ZnTiTeO6 (P312)

This crystal was derived from MgMnTeO6 (P312; itself a constructed crystal) by replacing Mn by Ti, then replacing Mg by Zn.

Our DFT code relaxed the cell in r2SCAN, with our DFT code's soft PAW datasets, plane waves to 500 eV, Gaussian smearing of 0.02 eV. That geometry also served for the hybrid HSE06 (VASP). A copy was also relaxed with PBEsol (our DFT code).

Computing times, on virtual CPUs of a shared AMD EPYC server
Method | k-points | One run
r2SCAN (our DFT code) | 6×6×6 | 25 s on 1 CPU
PBEsol (our DFT code) | 6×6×6 | 19 s on 1 CPU
mTASK (VASP) | 6×6×6 | not given
HSE06 (VASP) | 3×3×3 | not given
DD-r2SCANH (our DFT code) | 3×3×3 | 54 s on 1 CPU
RPA@r2SCAN (VASP) | n/a | not given
HSE06+BSE (VASP) | 6×6×6 | not given
One run is the wall time to compute the 9-atom cell from scratch, at fixed geometry with those k-points, plus any analysis of its bands, orbitals and charges, which differs between methods. One run of DD-r2SCANH (our DFT code) leaves out the run for its permittivity. The time of a method with +BSE in its name includes its semilocal bands and screening, but not the run whose gap it borrows. The RPA's time for a cell covers about twenty starts of its program, on the primitive cell and several k-meshes, which count as one run.

Spin-orbit coupling is left out of the properties listed below, though the crystal holds Te. A static permittivity above about 25 can be sensitive to the pseudopotential for Ti. Programs then differ by 10 to 40%, and two that agree can share an error.

data_ZnTiTeO6
_symmetry_space_group_name_H-M 'P312'
_symmetry_Int_Tables_number 149
_cell_length_a 5.079
_cell_length_b 5.079
_cell_length_c 4.483
_cell_angle_alpha 90
_cell_angle_beta 90
_cell_angle_gamma 120
loop_
_atom_site_label
_atom_site_fract_x
_atom_site_fract_y
_atom_site_fract_z
O1 0.6477 0.0053 0.2671
Zn1 0 0 0
Ti1 0.3333 0.6667 0.5
Te1 0.6667 0.3333 0.5

Property | Method and value
Band gap (eV) | r2SCAN gives 2.65, HSE06 gives 3.78, PBEsol gives 1.97
Formation energy (eV/atom) | r2SCAN gives −1.901, PBEsol gives −1.772
Volume per atom (Å³) | r2SCAN gives 11.13, PBEsol gives 11.11
Mean static permittivity | r2SCAN gives 23.0, PBEsol gives 25.4
Bulk modulus (GPa) | PBEsol gives 137
Harmonic-mean electron mass (m_e) | r2SCAN gives 0.525, PBEsol gives 0.426

In r2SCAN the gap is indirect; the valence edge is mainly O p. Excitons were added by the Bethe-Salpeter equation (HSE06+BSE, in VASP), on r2SCAN bands moved rigidly to the gap of HSE06. In tests, such excitons' binding energies lay 10 to 90% above those of published calculations. The ions are held still. In a polar crystal their screening weakens the real binding, at times severalfold if it is well under 1 eV. The equation's k-mesh and limited bands can put its refractive index 5% off, or 10% near the absorption edge. HSE06's gap is often 1 to 3 eV too narrow in a wide-gap crystal, and about 1 eV in a thin film, which puts the excitons too low by as much, and an index up to 15% too high. In HSE06+BSE, the lowest direct exciton's binding energy is 0.53 eV, the lowest bright exciton's energy is 3.38 eV and the mean refractive index at 589 nm is 2.27. The binding energy counts from the smallest direct gap, and that exciton is bright.

At 0 K, r2SCAN finds no imaginary vibration at the zone centre. The RPA's numerical error is about 5 meV per atom in a crystal with a clear gap and 15 in one without, or at times three times that, so it doesn't resolve smaller differences. In RPA@r2SCAN (VASP), at the r2SCAN geometry, this crystal's formation energy from the elements is −1.905 eV/atom.